Relaxed structures: P63/mmc LiO(10-12) on P42/mnm TiO2(100)

1 cell of LiO(10-12) on 2 of TiO2(100), with [1-210] along [001]; the film is strained by −1.1% and −4.6% in the plane and +1.8% along its normal. The learned potential PET-MAD placed the film on the substrate, for up to three pairs of terminations. DFT then relaxed up to 6 Å on each side of the interface, with the rest of the substrate held and the rest of the film rigid, and the same atoms of each slab alone.

The interface (32 Li, 64 O and 16 Ti atoms), relaxed in r2SCAN+rVV10:
112
Lattice="2.9574 0 0 0 9.175 0 0 0 50.4" pbc="T T F"
O 2.956 1.715 7.317
O 2.956 6.302 7.317
Ti 1.475 2.211 8.292
Ti 1.475 6.798 8.292
O 0.003 3.413 9.074
O 0.003 8 9.074
O 1.48 1.005 9.66
O 1.48 5.592 9.66
Ti 2.948 4.555 10.534
Ti 2.948 9.142 10.534
O 1.478 3.74 11.428
O 1.478 8.327 11.428
O 0.001 1.45 11.942
O 0.001 6.037 11.942
Ti 1.479 2.294 12.847
Ti 1.479 6.881 12.847
O 0 3.192 13.745
O 0 7.779 13.745
O 1.479 0.898 14.243
O 1.479 5.485 14.243
Ti 0 0 15.141
Ti 0 4.588 15.141
O 1.479 3.689 16.039
O 1.479 8.277 16.039
O 0 1.396 16.537
O 0 5.983 16.537
Ti 1.479 2.294 17.435
Ti 1.479 6.881 17.435
O 0 3.192 18.332
O 0 7.779 18.332
O 1.479 0.898 18.83
O 1.479 5.485 18.83
Ti 0 0 19.728
Ti 0 4.588 19.728
O 1.481 3.694 20.64
O 1.482 8.305 20.596
O 0.002 5.991 21.137
O 0.001 1.411 21.163
Ti 1.48 2.215 22.047
Ti 1.421 6.943 22.02
O 2.954 7.883 22.822
O 0.001 3.271 22.96
O 1.48 1.05 23.482
O 1.48 5.633 23.505
Ti 2.955 4.564 24.194
Ti 2.954 9.126 24.424
O 1.477 8.216 25.036
O 1.479 4.047 25.378
O 2.956 1.203 26
Li 1.476 5.443 26.641
Li 2.954 3.294 26.865
O 2.955 6.456 26.894
Li 1.477 7.922 26.919
O 2.955 0.144 27.065
Li 1.476 1.265 27.229
O 2.955 5.225 27.796
O 1.476 2.892 28.246
Li 2.955 6.906 28.774
Li 2.955 0.292 29.14
O 1.476 8.048 29.1
O 1.476 1.696 29.19
Li 1.476 4.869 29.152
Li 2.955 2.84 29.495
O 1.476 6.811 29.991
O 2.954 4.462 30.523
Li 1.476 8.453 30.995
O 2.955 0.408 31.287
Li 1.476 1.831 31.367
Li 2.955 6.416 31.367
O 2.954 3.258 31.453
Li 1.476 4.386 31.745
O 2.954 8.38 32.225
O 1.475 5.995 32.742
Li 2.955 0.816 33.224
O 1.477 1.946 33.516
Li 2.955 3.369 33.596
Li 1.476 7.954 33.596
O 1.476 4.796 33.683
Li 2.954 5.924 33.975
O 1.475 0.743 34.455
O 2.954 7.533 34.972
Li 1.476 2.353 35.454
O 2.955 3.483 35.746
Li 2.955 0.317 35.826
Li 1.476 4.907 35.826
O 2.954 6.333 35.912
Li 1.476 7.462 36.204
O 2.954 2.281 36.684
O 1.475 9.071 37.201
Li 2.955 3.891 37.683
O 1.477 5.021 37.975
Li 1.476 1.855 38.055
Li 2.955 6.444 38.055
O 1.476 7.871 38.142
Li 2.954 9 38.434
O 1.477 3.788 38.875
O 2.955 1.507 39.467
Li 1.478 5.469 39.802
Li 2.953 3.439 40.222
O 2.957 6.582 40.17
O 2.957 0.255 40.336
Li 1.474 8.011 40.308
Li 1.478 1.383 40.704
O 0.001 5.312 40.999
O 1.48 3.097 41.836
Li 1.48 5.193 42.191
Li 2.957 7.014 42.156
O 1.477 8.118 42.357
Li 2.954 0.185 42.494
O 1.482 1.766 42.615
Li 0.003 2.778 42.945
O 1.479 6.819 43.141

The strained slab of P63/mmc LiO(10-12) alone (32 Li and 32 O atoms), relaxed in r2SCAN+rVV10:
64
Lattice="2.9574 0 0 0 9.175 0 0 0 30.24" pbc="T T F"
O 2.951 1.516 6.658
Li 1.472 5.606 6.85
O 2.951 6.595 7.193
Li 1.472 8.171 7.297
O 2.951 0.215 7.445
Li 1.472 1.321 7.647
Li 2.951 3.162 7.598
O 2.951 5.244 7.948
O 1.472 3.031 8.806
Li 2.951 6.962 9.1
Li 2.951 0.32 9.479
O 1.472 8.078 9.489
O 1.472 1.759 9.638
Li 1.472 4.901 9.578
Li 2.951 2.868 10.016
O 1.472 6.819 10.35
O 2.95 4.539 10.958
Li 1.472 8.501 11.404
O 2.951 0.456 11.696
Li 1.472 1.879 11.776
Li 2.951 6.465 11.776
O 2.95 3.306 11.863
Li 1.472 4.435 12.155
O 2.95 8.429 12.635
O 1.471 6.044 13.152
Li 2.951 0.864 13.634
O 1.473 1.994 13.926
Li 2.951 3.417 14.006
Li 1.472 8.003 14.006
O 1.472 4.844 14.092
Li 2.95 5.973 14.384
O 1.471 0.791 14.864
O 2.95 7.582 15.381
Li 1.472 2.402 15.863
Li 2.951 0.366 16.235
O 2.951 3.532 16.155
Li 1.472 4.955 16.235
O 2.95 6.382 16.322
Li 1.472 7.511 16.614
O 2.95 2.329 17.094
O 1.471 9.119 17.61
Li 2.951 3.94 18.093
O 1.473 5.07 18.385
Li 1.472 1.903 18.465
Li 2.951 6.493 18.465
O 1.472 7.92 18.551
Li 2.95 9.048 18.843
O 1.472 3.836 19.284
O 2.951 1.555 19.876
Li 1.474 5.518 20.211
Li 2.949 3.488 20.631
O 2.953 6.631 20.579
O 2.953 0.303 20.745
Li 1.47 8.059 20.717
Li 1.473 1.432 21.113
O 2.954 5.361 21.409
O 1.476 3.145 22.245
Li 1.475 5.242 22.6
Li 2.952 7.062 22.566
O 1.473 8.167 22.767
Li 2.95 0.233 22.903
O 1.478 1.815 23.024
Li 2.956 2.827 23.355
O 1.474 6.867 23.55

The interface (32 Li, 64 O and 16 Ti atoms), relaxed in r2SCAN+rVV10:
112
Lattice="2.9574 0 0 0 9.175 0 0 0 50.4" pbc="T T F"
O 2.956 1.715 6.525
O 2.956 6.302 6.525
Ti 1.475 2.211 7.5
Ti 1.475 6.798 7.5
O 0.003 3.413 8.281
O 0.003 8 8.281
O 1.48 1.005 8.868
O 1.48 5.592 8.868
Ti 2.948 4.555 9.742
Ti 2.948 9.142 9.742
O 1.478 3.74 10.636
O 1.478 8.327 10.636
O 0.001 1.45 11.15
O 0.001 6.037 11.15
Ti 1.479 2.294 12.055
Ti 1.479 6.881 12.055
O 0 3.192 12.953
O 0 7.779 12.953
O 1.479 0.898 13.451
O 1.479 5.485 13.451
Ti 0 0 14.349
Ti 0 4.588 14.349
O 1.479 3.689 15.247
O 1.479 8.277 15.247
O 0 1.396 15.744
O 0 5.983 15.744
Ti 1.479 2.294 16.642
Ti 1.479 6.881 16.642
O 0 3.192 17.54
O 0 7.779 17.54
O 1.479 0.898 18.038
O 1.479 5.485 18.038
Ti 0 0 18.936
Ti 0 4.588 18.936
O 1.479 8.318 19.814
O 1.479 3.698 19.861
O 2.956 6.01 20.334
O 0 1.404 20.365
Ti 1.452 6.947 21.209
Ti 1.477 2.192 21.254
O 0.002 7.871 22.064
O 2.949 3.244 22.203
O 1.501 1.007 22.7
O 1.459 5.681 22.679
Ti 2.933 4.614 23.383
Ti 0.034 8.99 23.697
Li 1.544 2.159 24.21
O 1.502 8.209 24.442
O 1.444 4.026 24.461
O 0.061 1.368 24.946
Li 0.319 3.168 26.083
O 0.234 1.146 26.375
O 1.8 3.481 27.183
Li 0.308 8.557 27.182
Li 1.776 1.53 27.783
O 1.786 7.49 27.764
Li 0.306 6.075 27.916
O 1.785 4.766 27.953
Li 0.313 3.601 28.345
O 1.771 8.765 28.579
O 0.304 1.893 29.257
Li 1.781 7.139 29.676
Li 0.298 0 30.006
O 0.304 5.966 30.017
Li 1.784 4.589 30.094
O 0.304 3.131 30.154
Li 1.783 1.995 30.452
O 0.302 7.184 30.923
O 1.781 0.394 31.439
Li 0.303 5.574 31.921
O 1.783 4.444 32.214
Li 0.303 3.021 32.294
Li 1.782 7.61 32.294
O 1.782 1.594 32.38
Li 0.303 0.465 32.672
O 1.781 5.647 33.152
O 0.302 8.031 33.669
Li 1.782 4.036 34.151
O 0.304 2.906 34.443
Li 1.782 1.483 34.523
Li 0.303 6.072 34.523
O 0.303 0.056 34.609
Li 1.782 8.102 34.901
O 0.302 4.109 35.381
O 1.781 6.494 35.898
Li 0.303 2.498 36.38
O 1.783 1.368 36.672
Li 1.782 4.535 36.752
O 1.782 7.693 36.839
Li 0.303 9.12 36.752
Li 0.303 6.565 37.131
O 1.781 2.571 37.611
O 0.302 4.956 38.128
Li 1.78 0.933 38.583
O 0.302 8.974 38.904
Li 0.303 2.956 38.964
O 0.304 6.169 39.035
Li 1.778 7.564 38.995
Li 1.782 5.018 39.337
O 0.3 1.043 39.78
O 1.792 3.386 40.357
Li 0.294 8.532 40.83
Li 1.777 1.318 41.137
Li 0.302 6.087 41.121
O 1.781 7.347 41.109
O 1.792 4.617 41.27
Li 0.315 3.538 41.529
O 1.767 8.601 41.908
O 0.314 1.962 42.548
Li 1.841 0.157 43.52
Li 1.81 2.466 43.62
O 0.351 1.36 43.941

The strained slab of P63/mmc LiO(10-12) alone (32 Li and 32 O atoms), relaxed in r2SCAN+rVV10:
64
Lattice="2.9574 0 0 0 9.175 0 0 0 32" pbc="T T F"
O 0.305 1.496 6.514
Li 1.784 0.586 6.811
Li 0.3 3.053 7.457
O 0.304 0.986 7.958
O 1.779 3.509 8.523
Li 0.302 8.563 8.955
Li 1.78 1.551 9.307
O 1.78 7.471 9.29
O 1.779 4.736 9.395
Li 0.301 6.04 9.424
Li 0.301 3.59 9.762
O 1.78 8.728 10.161
O 0.302 1.909 10.734
Li 1.78 7.1 11.202
O 0.301 5.933 11.512
O 0.302 3.139 11.639
Li 1.78 4.549 11.586
Li 0.301 9.15 11.552
Li 1.78 1.99 11.942
O 0.301 7.156 12.416
O 1.78 0.365 12.933
Li 0.302 5.545 13.415
O 1.782 4.415 13.707
Li 0.302 2.992 13.787
Li 1.781 7.581 13.787
O 1.78 1.565 13.874
Li 0.302 0.436 14.166
O 1.78 5.618 14.646
O 0.301 8.003 15.162
Li 1.781 4.007 15.645
O 0.303 2.877 15.937
Li 1.781 1.454 16.017
Li 0.302 6.044 16.017
O 0.302 0.027 16.103
Li 1.78 8.074 16.395
O 0.301 4.08 16.875
O 1.78 6.465 17.392
Li 0.302 2.469 17.874
O 1.782 1.34 18.166
Li 1.781 4.506 18.246
Li 0.302 9.091 18.246
O 1.78 7.664 18.332
Li 0.302 6.536 18.625
O 1.78 2.542 19.105
O 0.301 4.927 19.621
Li 1.779 0.904 20.076
O 0.301 8.945 20.398
Li 0.302 2.927 20.458
O 0.303 6.14 20.529
Li 1.777 7.535 20.489
Li 1.781 4.989 20.831
O 0.299 1.014 21.273
O 1.79 3.357 21.851
Li 0.293 8.504 22.323
Li 1.776 1.289 22.631
Li 0.301 6.058 22.615
O 1.779 7.318 22.602
O 1.791 4.588 22.764
Li 0.314 3.509 23.023
O 1.766 8.572 23.402
O 0.312 1.933 24.041
Li 1.84 0.128 25.014
Li 1.809 2.437 25.113
O 0.35 1.331 25.434
